Relaxed crystal structures

ZnBe3Se4 (I-42m), relaxed in HSE06:
{"group": "I-42m", "cell": {"a": 5.294, "c": 10.533}, "sites": [["Zn", "2a", 0, 0, 0], ["Be", "2b", 0, 0, 0.5], ["Be", "4d", 0, 0.5, 0.25], ["Se", "8i", 0.2667, 0.2667, 0.1316]]}

ZnBe3Se4 (P-4m2), relaxed in HSE06:
{"group": "P-4m2", "cell": {"a": 3.723, "c": 10.667}, "sites": [["Zn", "1a", 0, 0, 0], ["Be", "2f", 0.5, 0.5, 0.2628], ["Be", "1d", 0, 0, 0.5], ["Se", "2g", 0, 0.5, 0.1459], ["Se", "2g", 0, 0.5, 0.6185]]}

GaAl3Se4 (P3m1), relaxed in HSE06:
{"group": "P3m1", "cell": {"a": 3.761, "c": 18.069}, "sites": [["Se", "1b", "1/3", "2/3", 0.1095], ["Al", "1a", 0, 0, 0.1724], ["Al", "1a", 0, 0, 0.3151], ["Se", "1b", "1/3", "2/3", 0.3783], ["Se", "1c", "2/3", "1/3", 0.6117], ["Al", "1b", "1/3", "2/3", 0.6743], ["Ga", "1b", "1/3", "2/3", 0.8129], ["Se", "1c", "2/3", "1/3", 0.8775]]}

GaAl3Se4 (P3m1), relaxed in HSEsol:
{"group": "P3m1", "cell": {"a": 3.724, "c": 16.778}, "sites": [["Se", "1b", "1/3", "2/3", 0.1045], ["Al", "1a", 0, 0, 0.1726], ["Al", "1a", 0, 0, 0.326], ["Se", "1b", "1/3", "2/3", 0.3944], ["Se", "1c", "2/3", "1/3", 0.6078], ["Al", "1b", "1/3", "2/3", 0.6756], ["Ga", "1b", "1/3", "2/3", 0.8239], ["Se", "1c", "2/3", "1/3", 0.8934]]}

ZnBe3Se4 (Pmm2), relaxed in HSE06:
{"group": "Pmm2", "cell": {"a": 3.724, "b": 7.482, "c": 5.299}, "sites": [["Zn", "1a", 0, 0, 0.987], ["Be", "1b", 0, 0.5, -0.0151], ["Be", "2h", 0.5, 0.26, 0.4877], ["Se", "1c", 0.5, 0, 0.2782], ["Se", "1d", 0.5, 0.5, 0.2277], ["Se", "2g", 0, 0.2671, 0.7252]]}

MgBe3Se4 (P-4m2), relaxed in HSE06:
{"group": "P-4m2", "cell": {"a": 3.751, "c": 10.93}, "sites": [["Mg", "1a", 0, 0, 0], ["Be", "2f", 0.5, 0.5, 0.2692], ["Be", "1d", 0, 0, 0.5], ["Se", "2g", 0, 0.5, 0.155], ["Se", "2g", 0, 0.5, 0.6154]]}

Ag3TaSe4 (P-43m), relaxed in HSE06:
{"group": "P-43m", "cell": {"a": 6.3}, "sites": [["Ta", "1a", 0, 0, 0], ["Ag", "3d", 0.5, 0, 0], ["Se", "4e", 0.2248, 0.2248, 0.2248]]}

Cu3PaSe4 (P-43m), relaxed in HSE06:
{"group": "P-43m", "cell": {"a": 5.98}, "sites": [["Pa", "1a", 0, 0, 0], ["Cu", "3d", 0.5, 0, 0], ["Se", "4e", 0.2538, 0.2538, 0.2538]]}
